Relaxed structures: amorphous SiO2/HfO2 with an oxide layer of 75% Tb and 25% Te

Each slab has the added oxide between SiO2 below and HfO2 above. Learned potentials melted, quenched and relaxed it. DFT then relaxed only its middle, for up to 12 steps.

A slab (Hf24O109Si24Tb6Te2), relaxed in r2SCAN:
165
Lattice="10.5 0 0 0 10.5 0 0 0 29" pbc="T T F"
O 6.755 5.609 5.177
O 3.919 6.022 5.168
O 9.316 6.219 5.185
O 10.026 8.776 5.184
O 8.464 3.611 5.352
O 1.366 6.71 5.35
O 8.96 0.891 5.566
Si 8.218 5.173 5.751
Si 10.4 7.28 5.752
O 2.693 2.35 5.864
O 5.055 3.831 5.918
Si 5.292 5.45 5.851
O 0.951 0.298 6.032
Si 9.948 10.167 6.034
Si 2.692 6.386 6.202
Si 8.991 2.382 6.271
Si 4.161 2.634 6.536
O 0.071 2.704 6.543
O 4.995 1.237 6.559
Si 1.38 1.749 6.63
O 3.12 7.67 7.096
O 5.401 6.365 7.218
O 5.299 9.043 7.17
O 2.547 5.173 7.295
O 8.339 5.241 7.37
O 10.437 7.407 7.383
O 9.418 9.768 7.532
O 8.08 2.36 7.625
Si 5.199 0.071 7.685
Si 4.609 7.704 7.753
O 3.86 3.095 8.058
O 1.715 1.569 8.193
O 6.625 0.3 8.393
Si 9.597 8.398 8.382
Si 3.162 4.442 8.623
O 3.906 0.121 8.663
O 8.208 7.57 8.651
Si 8.342 5.941 8.811
Si 7.412 1.651 8.895
Si 2.465 0.525 9.218
O 9.789 5.481 9.372
O 4.83 7.777 9.354
O 1.744 4.343 9.48
O 1.735 9.607 9.475
O 4.024 5.391 9.589
O 6.306 2.427 9.788
O 8.595 1.214 9.935
O 7.284 5.463 9.931
O 1.263 7.028 9.871
O 9.949 8.771 9.906
Si 0.743 5.493 10.064
Si 4.271 6.734 10.515
Si 1.044 8.533 10.49
O 2.704 1.25 10.6
Tb 7.591 9.17 10.697
O 6.03 0.111 11.171
Si 6.01 1.707 11.261
O 3.214 7.528 11.385
Si 6.998 5.982 11.486
O 5.422 6.294 11.543
Si 8.748 1.382 11.582
O 0.533 5.215 11.632
O 7.79 7.35 11.723
O 4.682 2.373 11.893
Si 3.174 1.768 12.036
O 9.979 2.306 12.044
O 1.004 8.865 12.048
O 8.896 10.343 12.016
O 7.375 2.093 12.136
O 2.043 2.867 12.376
O 7.194 4.833 12.623
O 3.109 0.567 13.121
Si 0.65 2.596 13.156
Si 1.041 5.351 13.154
O 2.636 5.452 13.359
Tb 2.602 7.803 13.467
O 0.506 6.714 13.826
Tb 10.238 9.835 13.821
O 0.376 4.037 13.899
O 0.731 1.356 14.149
Te 7.992 3.937 14.122
O 8.267 0.256 14.69
O 4.442 7.084 14.74
O 3.569 2.691 14.762
O 6.526 3.025 14.93
O 2.024 9.409 14.932
O 4.687 10.422 15.033
Te 2.939 0.91 15.061
Tb 3.735 4.879 15.174
O 8.161 5.401 15.243
Hf 6.573 0.903 15.448
O 9.813 8.62 15.539
Tb 10.123 6.451 15.902
Hf 4.924 8.461 16.006
O 2.077 5.84 16.143
O 6.664 9.412 16.181
Hf 8.585 9.603 16.77
O 7.809 1.191 16.995
O 10.277 0.278 17.347
O 5.319 1.307 17.383
O 8.51 7.376 17.398
O 0.003 4.672 17.52
O 5.698 7.223 17.471
O 3.617 8.558 17.51
Tb 1.535 9.48 17.454
O 8.077 4.178 17.745
O 5.605 4.373 17.658
O 0.636 7.488 17.809
Hf 7.163 5.931 18.022
Hf 6.848 2.603 18.075
Hf 1.697 5.555 18.088
O 2.84 3.901 18.24
O 8.521 9.503 18.836
O 2.72 0.18 18.88
Hf 4.601 7.715 19.149
Hf 4.492 0.71 19.17
Hf 9.571 4.133 19.234
Hf 4.383 4.431 19.246
Hf 9.651 7.709 19.229
Hf 9.723 0.751 19.26
O 3.252 6.231 19.262
O 8.304 2.294 19.411
O 8.429 6.009 19.563
O 5.447 9.515 19.646
O 0.324 2.485 19.685
O 5.45 2.59 19.689
O 5.778 6.061 19.691
O 0.379 9.47 19.727
O 0.426 5.833 19.77
O 4.464 0.753 21.371
O 9.714 0.758 21.368
O 4.468 4.254 21.371
O 9.717 4.259 21.37
O 4.47 7.759 21.374
O 9.721 7.751 21.372
O 1.739 0.753 21.564
O 6.989 0.754 21.568
O 1.743 4.254 21.566
O 6.993 4.255 21.565
O 1.748 7.753 21.565
O 6.995 7.752 21.567
Hf 0.625 2.504 21.852
Hf 5.875 2.505 21.855
Hf 0.627 6.004 21.855
Hf 5.879 6.003 21.855
Hf 0.628 9.502 21.851
Hf 5.876 9.502 21.856
Hf 3.21 0.752 22.953
Hf 8.46 0.754 22.953
Hf 3.21 4.251 22.955
Hf 8.462 4.254 22.954
Hf 3.214 7.752 22.956
Hf 8.464 7.753 22.955
O 4.502 2.503 23.323
O 9.752 2.506 23.321
O 4.505 6.001 23.324
O 9.756 6.003 23.327
O 4.505 9.504 23.329
O 9.754 9.506 23.319
O 2.061 2.501 23.381
O 7.312 2.505 23.382
O 2.064 6.004 23.385
O 7.315 6.003 23.384
O 2.063 9.502 23.38
O 7.314 9.502 23.381

A slab (Hf24O109Si24Tb6Te2), relaxed in r2SCAN:
165
Lattice="10.5 0 0 0 10.5 0 0 0 29" pbc="T T F"
O 10.09 9.16 5.043
O 9.346 1.275 5.127
O 10.116 6.56 5.112
O 9.196 4.045 5.259
O 2.081 8.043 5.352
Si 0.441 7.893 5.624
O 7.469 5.895 5.793
Si 9.2 10.285 5.819
Si 9.087 5.543 5.904
O 4.703 9.292 5.943
O 7.614 9.796 5.915
Si 9.341 2.633 6.048
O 5.853 1.203 6.109
O 4.55 5.86 6.1
Si 3.198 8.731 6.425
Si 6.062 10.117 6.454
O 5.995 3.833 6.57
Si 6.083 5.442 6.566
O 8.076 2.392 7.028
O 0.166 2.857 6.95
O 2.293 9.936 7.019
Si 6.465 2.39 7.052
O 10.027 10.475 7.224
Si 3.392 6.002 7.301
O 0.282 7.858 7.266
O 1.754 5.787 7.367
O 9.614 5.577 7.481
O 3.493 7.612 7.577
Si 1.002 10.329 7.919
O 6.267 6.156 8.009
Si 0.398 6.431 8.076
O 6.15 9.936 8.071
O 3.85 4.76 8.271
O 1.461 1.271 8.5
Si 0.568 2.601 8.492
O 6.029 2.026 8.57
O 1.616 3.727 9.017
Si 6.153 0.516 9.243
O 9.781 2.928 9.419
Si 3.178 3.775 9.383
O 0.686 9.771 9.479
Si 6.264 6.511 9.618
O 3.66 2.288 9.657
O 0.245 6.503 9.657
O 7.004 7.92 9.848
O 4.81 0.118 10.021
O 4.693 6.712 10.095
O 7.392 0.073 10.192
O 6.895 5.338 10.572
Si 3.845 1.131 10.78
O 3.492 4.423 10.833
Si 0.926 0.119 10.889
Si 10.074 3.112 11.012
Si 7.233 9.1 10.963
O 2.488 0.363 11.111
Si 3.739 5.995 11.159
Si 0.725 6.099 11.156
O 2.255 6.615 11.219
O 0.266 1.625 11.271
O 0.488 4.487 11.382
O 8.676 8.746 11.596
O 8.739 3.398 11.854
O 6.133 9.177 12.084
O 0.511 9.646 12.113
O 4.496 1.558 12.185
O 10.45 6.979 12.297
Te 7.804 5.099 12.39
Si 9.924 8.538 12.549
O 4.366 5.825 12.613
O 6.583 3.947 13.056
Tb 4.614 3.338 13.455
Tb 5.32 10.326 13.726
Si 4.842 6.709 13.919
O 6.46 6.727 13.905
O 4.093 8.11 13.985
O 9.626 8.698 14.138
Te 0.79 2.061 14.463
O 2.716 2.63 14.716
O 8.649 5.152 14.723
O 5.287 1.861 14.859
O 4.514 5.444 15.032
O 3.66 10.383 15.119
O 9.253 1.796 15.163
O 7.112 9.82 15.262
O 0.797 0.422 15.397
O 0.548 3.684 15.536
Tb 10.07 6.906 15.537
O 1.697 6.794 15.578
Hf 9.281 10.212 15.739
Tb 2.551 4.822 16.006
Tb 6.7 5.84 15.951
Hf 8.998 3.637 16.094
Tb 3.067 8.6 16.129
Hf 3.896 1.517 16.296
O 7.032 3.581 16.322
O 5.283 7.764 16.262
Si 6.476 8.859 16.457
O 10.142 8.712 16.808
O 7.748 7.923 16.874
O 9.188 5.504 17.174
O 2.821 2.988 17.28
O 2.808 0.215 17.414
O 5.832 9.831 17.551
O 8.881 0.182 17.68
O 5.687 5.087 17.878
O 5.205 1.843 18
O 8.921 3.077 18.15
O 2.051 5.333 18.099
Hf 6.652 3.23 18.249
O 2.088 8.408 18.353
Hf 9.029 8.52 18.641
O 0.9 1.68 19.144
Hf 2.11 3.457 19.053
Hf 2.035 10.301 19.107
Hf 9.181 5.336 19.184
O 10.362 7.036 19.241
Hf 5.813 0.279 19.266
Hf 9.314 1.216 19.318
O 7.719 6.968 19.256
Hf 2.059 6.774 19.421
O 7.295 1.714 19.542
Hf 5.828 6.22 19.458
O 4.04 6.999 19.55
O 7.495 9.6 19.749
O 0 9.767 19.674
O 0.358 4.348 19.817
O 7.295 4.5 19.793
O 3.926 10.028 19.829
O 3.791 4.014 19.861
O 2.102 0.406 21.415
O 5.613 0.401 21.419
O 9.113 0.405 21.416
O 2.097 5.653 21.412
O 5.613 5.65 21.413
O 9.101 5.656 21.415
O 2.102 3.13 21.605
O 5.605 3.124 21.603
O 9.103 3.129 21.607
O 2.108 8.38 21.601
O 5.61 8.377 21.607
O 9.109 8.378 21.612
Hf 0.351 4.248 21.896
Hf 3.854 4.243 21.893
Hf 7.354 4.247 21.898
Hf 0.358 9.5 21.898
Hf 3.858 9.496 21.898
Hf 7.361 9.496 21.901
Hf 2.103 1.663 22.997
Hf 5.606 1.662 22.998
Hf 9.105 1.662 22.998
Hf 2.104 6.913 22.992
Hf 5.607 6.91 22.995
Hf 9.107 6.91 22.999
O 0.358 0.372 23.372
O 3.855 0.371 23.365
O 7.362 0.372 23.37
O 0.353 2.814 23.425
O 3.854 2.812 23.423
O 7.351 2.813 23.427
O 0.352 5.622 23.367
O 3.855 5.62 23.357
O 7.356 5.621 23.371
O 0.361 8.063 23.425
O 3.855 8.06 23.423
O 7.355 8.062 23.428

A slab (Hf24O109Si24Tb6Te2), relaxed in r2SCAN:
165
Lattice="10.5 0 0 0 10.5 0 0 0 29" pbc="T T F"
O 8.869 8.301 5.054
O 10.175 5.834 5.175
O 0.759 0.532 5.312
O 6.502 7.397 5.301
O 6.655 10.052 5.304
O 6.299 2.237 5.441
O 0.396 3.266 5.357
O 8.28 4 5.456
O 0.887 8.255 5.616
Si 10.03 7.358 5.742
Si 7.415 8.677 5.699
Si 9.808 4.388 5.85
O 5.803 4.938 5.853
Si 6.811 3.659 6.047
Si 0.844 1.93 6.162
Si 6.358 0.833 6.285
Si 0.954 9.727 6.297
Si 6.037 6.415 6.497
O 2.39 1.992 6.725
O 4.859 0.7 7.002
O 2.43 9.941 6.965
O 4.779 7.23 7.138
O 7.738 0.859 7.184
O 9.678 7.114 7.305
O 7.6 8.695 7.341
O 10.159 9.803 7.319
Si 3.263 0.778 7.436
O 10.222 1.77 7.362
O 9.866 4.404 7.465
O 6.827 3.411 7.644
O 7.197 6.24 7.655
Si 9.21 0.554 7.831
Si 8.287 7.394 8.073
O 2.878 5.903 8.206
O 4.265 3.652 8.463
Si 3.914 7.117 8.482
O 1.639 3.658 8.685
Si 5.836 3.406 8.906
Si 0.107 4.163 8.894
O 2.88 0.564 9.037
Si 2.991 4.464 8.996
O 3.185 8.491 8.956
O 8.843 0.324 9.368
O 9.704 3.063 9.646
O 8.776 7.741 9.564
O 5.754 1.976 9.66
O 0.754 9.115 9.824
Si 2.362 9.643 9.759
O 6.586 4.446 9.881
O 4.685 6.704 9.882
O 0.329 5.402 9.967
Si 9.94 8.424 10.497
O 3.313 4.626 10.624
Si 8.329 0.285 10.884
Si 3.774 6.152 11.137
O 2.295 6.879 11.076
O 6.761 0.327 11.282
Si 5.833 1.689 11.257
Si 9.727 2.887 11.266
O 2.636 9.958 11.32
Si 7.172 4.412 11.405
Si 0.92 6.048 11.371
O 9.036 9.422 11.441
O 10.295 7.261 11.617
O 8.897 1.554 11.658
O 0.685 2.653 11.793
O 8.775 4.127 11.763
O 4.397 1.351 11.924
O 7.008 5.884 11.94
O 6.409 3.041 11.958
Si 3.537 0.079 12.535
O 4.35 6.286 12.62
O 1.058 5.128 12.672
O 4.422 9.365 13.066
Tb 2.179 2.981 13.228
Tb 8.467 6.746 13.258
O 2.648 0.788 13.718
Hf 3.755 7.74 14.035
O 1.897 7.267 14.089
Te 9.131 10.441 14.181
O 8.798 8.655 14.438
O 5.639 2.789 14.541
O 3.164 4.524 14.514
O 6.878 5.799 14.586
O 9.788 5.856 14.782
O 7.421 0.486 14.879
Hf 1.287 5.552 14.873
O 0.859 3.277 15.044
Hf 5.142 4.852 14.988
O 10.379 0.473 15.528
O 8.332 2.983 15.539
O 4.408 6.659 15.635
O 3.442 8.965 15.649
Te 6.689 2.025 15.89
Tb 2.48 0.333 16.061
Tb 8.241 5.143 16.125
Hf 10.263 2.355 16.523
O 5.913 4.189 16.728
O 1.728 6.252 16.773
O 4.306 0.802 17.16
Hf 3.215 7.678 17.201
O 9.976 4.147 17.487
O 1.676 9.293 17.49
O 8.757 1.435 17.661
O 1.309 1.812 17.742
O 8.005 5.748 18.181
O 4.311 6.134 18.299
O 4.383 8.837 18.53
Tb 5.081 4.029 18.827
Tb 1.029 5.846 18.864
Hf 4.477 0.363 19.031
Hf 8.753 3.91 19.099
O 10.075 7.742 19.074
O 7.078 2.863 19.247
O 3.751 2.269 19.299
Hf 1.042 9.138 19.316
O 2.313 7.554 19.363
Hf 8.24 1.018 19.506
Hf 8.312 7.003 19.641
O 6.731 8.099 19.582
Hf 1.721 2.303 19.657
O 2.248 4.255 19.71
Hf 4.971 7.277 19.731
O 9.959 2.546 19.827
O 6.366 0.24 19.865
O 2.556 0.058 19.972
O 9.834 10.305 20.017
O 9.678 5.34 20.128
O 6.198 5.481 20.118
O 1.06 1.299 21.674
O 4.564 1.294 21.673
O 8.068 1.298 21.677
O 1.064 6.55 21.686
O 4.566 6.545 21.683
O 8.071 6.547 21.681
O 1.067 4.023 21.882
O 4.563 4.018 21.871
O 8.068 4.021 21.877
O 1.068 9.27 21.874
O 4.569 9.268 21.868
O 8.072 9.27 21.871
Hf 2.816 5.136 22.169
Hf 6.316 5.136 22.163
Hf 9.818 5.139 22.17
Hf 2.818 10.385 22.153
Hf 6.32 10.385 22.157
Hf 9.819 10.389 22.16
Hf 1.065 2.547 23.264
Hf 4.564 2.547 23.259
Hf 8.066 2.55 23.264
Hf 1.068 7.803 23.269
Hf 4.569 7.801 23.263
Hf 8.07 7.801 23.264
O 2.814 1.254 23.625
O 6.315 1.254 23.63
O 9.816 1.257 23.634
O 2.818 6.508 23.64
O 6.321 6.505 23.634
O 9.817 6.509 23.644
O 2.817 3.696 23.696
O 6.312 3.696 23.686
O 9.815 3.698 23.696
O 6.319 8.948 23.685
O 2.821 8.95 23.687
O 9.819 8.953 23.691

A slab (Hf24O109Si24Tb6Te2), relaxed in r2SCAN:
165
Lattice="10.5 0 0 0 10.5 0 0 0 29" pbc="T T F"
O 4.819 0.511 5.052
O 2.461 5.691 5.215
O 5.513 8.206 5.204
O 1.726 8.403 5.319
O 7.354 10.024 5.32
O 10.147 10.12 5.292
O 2.208 0.648 5.38
O 3.628 3.132 5.406
O 5.112 5.533 5.393
O 7.657 6.452 5.357
O 10.402 6.494 5.586
Si 5.764 9.775 5.647
Si 3.611 1.467 5.729
Si 3.704 4.766 5.818
Si 6.106 6.777 5.796
Si 1.202 9.896 5.798
Si 1.471 6.856 5.853
Si 8.765 9.824 6.136
Si 8.962 6.721 6.328
O 8.879 8.307 6.733
O 8.666 0.412 7.326
O 3.866 1.414 7.329
O 5.441 9.821 7.254
O 3.632 4.993 7.439
O 6.324 6.992 7.401
O 1.096 9.805 7.403
O 8.414 3.063 7.474
O 1.766 6.825 7.462
O 8.94 5.704 7.607
Si 5.03 0.634 8.146
Si 7.987 1.631 8.123
O 6.371 1.542 8.196
Si 3.048 6.274 8.284
Si 8.961 4.293 8.404
O 4.09 7.516 8.482
O 0.04 3.918 8.765
Si 5.677 7.184 8.847
Si 0.817 10.143 8.933
O 0.988 1.248 9.229
O 2.577 3.339 9.266
O 9.782 9.715 9.299
O 4.487 0.254 9.64
Si 1.025 2.88 9.642
O 7.861 4.421 9.632
O 1.814 9.034 9.635
O 8.587 1.511 9.665
O 5.497 5.809 9.687
O 2.302 6.228 9.741
O 6.711 8.016 9.757
O 5.31 3.371 9.904
Si 6.384 4.562 10.325
Si 8.896 0.077 10.376
Si 3.758 3.407 10.379
Si 1.775 7.605 10.411
O 7.461 10.032 10.877
O 0.26 7.557 10.982
Si 4.041 0.536 11.192
O 0.802 3.07 11.214
O 3.512 2.07 11.292
Si 7.112 8.482 11.309
O 3.465 4.514 11.515
O 2.789 7.709 11.735
O 2.69 10.285 11.736
O 9.888 10.295 11.663
O 6.379 4.855 11.89
Si 10.098 8.686 11.978
O 8.573 8.083 12.096
O 5.173 0.327 12.297
O 5.945 7.967 12.251
Tb 4.651 6.159 12.432
Si 2.421 9.016 12.696
Tb 2.138 3.273 12.927
O 0.824 8.824 13.112
Te 9.536 4.26 13.476
O 0.749 5.186 13.794
O 10.275 2.617 13.899
O 3.389 9.059 13.963
O 3.296 5.492 14.085
O 3.3 1.806 14.164
Hf 4.926 0.466 14.28
O 6.195 1.769 14.907
Si 1.961 5.398 15.008
O 8.564 4.334 15.062
O 6.134 9.551 15.417
O 1.977 3.855 15.632
Tb 8.029 2.28 15.812
O 1.642 6.74 15.846
O 1.315 0.29 15.966
Tb 2.517 8.86 15.994
Te 7.793 8.877 16.05
O 3.884 0.235 16.089
Hf 2.569 1.858 16.072
O 8.542 0.087 16.21
O 9.277 8.581 17.648
Tb 5.32 0.196 17.741
O 9.296 2.2 17.734
O 3.973 2.271 17.655
O 4.049 8.572 17.722
Tb 0.015 0.173 17.77
O 6.67 2.151 17.809
O 6.77 8.705 17.768
O 1.398 2.114 17.912
O 9.367 5.392 17.945
O 4.112 5.417 17.97
O 6.582 5.41 18.027
O 1.364 8.755 17.961
O 1.333 5.355 18.126
Hf 0.108 7.051 18.304
Hf 0.05 3.721 18.391
Hf 5.29 3.727 18.371
Hf 5.246 7.064 18.408
O 3.828 0.173 19.351
Hf 7.956 1.885 19.443
O 9.075 0.152 19.49
Hf 2.701 1.88 19.481
Hf 2.733 5.387 19.534
Hf 8 5.419 19.488
Hf 2.711 8.95 19.479
Hf 8.027 8.939 19.509
O 6.612 0.132 19.841
O 3.881 3.629 19.813
O 9.106 3.648 19.811
O 3.872 7.161 19.847
O 9.151 7.176 19.762
O 1.383 0.17 19.895
O 6.593 7.215 19.939
O 1.333 3.621 19.985
O 6.578 3.635 19.954
O 1.34 7.155 19.951
O 2.495 1.902 21.596
O 7.747 1.903 21.614
O 2.49 5.401 21.596
O 7.742 5.406 21.613
O 2.496 8.915 21.597
O 7.751 8.912 21.614
O 5.221 1.905 21.806
O 10.465 1.903 21.8
O 5.217 5.407 21.8
O 10.462 5.402 21.797
O 5.222 8.908 21.805
O 10.468 8.904 21.802
Hf 1.082 0.155 22.082
Hf 6.337 0.156 22.099
Hf 1.078 3.653 22.08
Hf 6.332 3.655 22.096
Hf 1.077 7.153 22.078
Hf 6.332 7.156 22.097
Hf 3.742 1.904 23.187
Hf 8.999 1.9 23.197
Hf 3.74 5.404 23.184
Hf 8.996 5.401 23.196
Hf 3.744 8.908 23.185
Hf 9.001 8.903 23.197
O 2.448 7.157 23.548
O 2.451 0.159 23.558
O 4.891 0.155 23.619
O 7.705 0.155 23.576
O 10.148 0.152 23.617
O 2.447 3.656 23.553
O 4.887 3.657 23.614
O 7.701 3.654 23.57
O 10.144 3.652 23.615
O 10.144 7.149 23.612
O 4.887 7.155 23.616
O 7.702 7.155 23.57

A slab (Hf24O109Si24Tb6Te2), relaxed in r2SCAN:
165
Lattice="10.5 0 0 0 10.5 0 0 0 29" pbc="T T F"
O 3.032 5.545 5.018
O 3.666 2.724 5.095
O 1.016 7.548 5.053
O 10.329 9.98 5.243
O 8.821 7.913 5.319
O 6.169 8.656 5.443
O 4.324 0.111 5.479
O 1.853 0.997 5.626
O 9.912 2.078 5.739
O 6.963 6.157 5.683
Si 2.386 6.914 5.7
O 3.54 8.05 5.681
Si 10.304 8.427 5.721
Si 3.625 4.202 5.784
Si 3.38 1.358 5.946
Si 7.364 7.682 5.987
Si 4.714 9.126 6.024
Si 0.332 0.782 6.062
O 7.902 3.769 6.171
O 5.187 4.408 6.152
O 10.488 4.592 6.463
Si 6.7 4.818 6.529
Si 9.413 3.357 6.607
O 2.556 3.998 7.008
O 1.871 6.428 7.184
Si 1.29 4.928 7.42
O 10.494 8.426 7.351
O 3.558 1.579 7.553
O 7.48 7.823 7.586
O 4.841 9.188 7.625
O 0.295 0.471 7.665
O 6.757 5.049 8.14
O 9.469 2.91 8.167
Si 10.331 9.633 8.441
O 4.723 3.605 8.767
Si 4.03 2.17 8.943
O 1.142 4.546 8.998
O 8.813 9.496 9.041
Si 7.58 8.422 9.102
Si 4.859 9.86 9.12
Si 6.182 4.131 9.328
O 5.004 0.968 9.439
O 7.18 2.872 9.555
Si 8.821 2.971 9.648
O 0.851 9.155 9.586
O 6.238 9.191 9.67
O 2.804 2.588 9.907
O 3.447 9.555 9.857
O 9.51 1.568 10.23
O 7.758 7.216 10.194
Si 1.88 3.878 10.299
O 9.178 4.278 10.461
O 6.025 5.126 10.608
Si 2.01 9.446 10.662
O 1.399 0.42 11.238
O 2.347 5.089 11.24
Si 0.2 1.539 11.31
O 0.872 3.045 11.332
Si 6.927 6.33 11.316
O 2.284 8.351 11.778
O 5.756 7.276 11.994
Tb 10.152 5.141 12.209
Tb 3.586 6.641 12.29
O 7.913 5.758 12.454
O 7.602 0.09 12.617
O 9.927 1.466 12.735
Te 3.28 1.392 13.065
O 7.386 2.688 13.134
Si 8.285 1.383 13.236
Tb 6.239 9.152 13.248
O 4.358 10.418 13.268
O 0.056 7.008 13.384
O 9.698 3.93 13.926
O 3.885 5.191 14.014
O 1.825 0.988 14.199
O 1.79 3.637 14.23
O 3.936 7.862 14.243
O 8.151 8.265 14.249
O 4.195 2.512 14.335
Tb 7.581 4.481 14.42
Si 9.591 7.457 14.558
Hf 0.221 2.428 14.687
Si 3.298 3.849 14.692
O 8.826 1.263 14.818
Te 2.467 8.804 15.067
O 6.269 6.166 15.32
O 8.875 6.234 15.395
O 6.383 9.601 15.56
O 10.259 8.434 15.73
Tb 4.23 6.267 16.049
Hf 7.361 7.577 16.062
O 3.693 9.865 16.1
O 6.884 3.301 16.284
O 3.487 4.093 16.293
O 2.337 7.465 16.343
Tb 7.467 1.139 16.496
O 10.437 2.818 16.585
Si 5.157 9.495 16.674
O 5.406 7.974 17.179
O 5.533 0.204 17.676
Hf 10.187 8.844 17.684
O 8.419 7.57 17.759
O 1.261 10.036 17.821
O 8.809 10.331 17.763
O 5.13 5.273 17.998
O 8.654 4.809 18.128
O 1.603 4.912 18.141
Hf 6.78 3.888 18.191
Hf 10.411 3.746 18.334
Hf 3.426 3.822 18.329
O 2.397 2.222 18.598
O 7.707 2.152 18.556
O 5.116 2.743 18.927
O 0.049 7.418 19.138
Hf 1.531 0.637 19.411
O 10.353 2.061 19.419
O 3.351 7.382 19.41
Hf 8.561 6.402 19.498
Hf 5.137 0.847 19.564
Hf 8.722 0.759 19.585
Hf 1.687 6.328 19.62
Hf 5.166 6.534 19.647
O 6.856 7.471 19.799
O 6.873 4.952 20.021
O 3.412 10.438 19.998
O 3.378 4.881 20.072
O 10.356 5.008 20.087
O 10.316 10.053 20.066
O 6.859 10.472 20.088
O 1.615 0.913 21.699
O 5.122 0.915 21.694
O 8.625 0.909 21.703
O 1.611 6.16 21.7
O 5.12 6.16 21.696
O 8.616 6.159 21.699
O 1.615 3.636 21.888
O 5.118 3.639 21.889
O 8.616 3.632 21.888
O 1.619 8.888 21.891
O 5.123 8.89 21.879
O 8.625 8.885 21.891
Hf 3.366 4.756 22.181
Hf 6.869 4.756 22.183
Hf 10.364 4.755 22.181
Hf 3.372 10.008 22.177
Hf 6.876 10.008 22.177
Hf 10.372 10.008 22.188
Hf 1.617 2.171 23.28
Hf 5.119 2.173 23.278
Hf 8.617 2.171 23.284
Hf 1.616 7.422 23.28
Hf 5.119 7.425 23.273
Hf 8.618 7.42 23.281
O 3.373 0.883 23.645
O 6.87 0.884 23.647
O 3.367 6.136 23.645
O 10.372 0.883 23.66
O 3.366 3.324 23.708
O 6.867 3.325 23.712
O 10.366 3.323 23.709
O 6.869 6.134 23.651
O 10.366 6.131 23.651
O 3.372 8.575 23.702
O 6.867 8.575 23.703
O 10.369 8.573 23.716
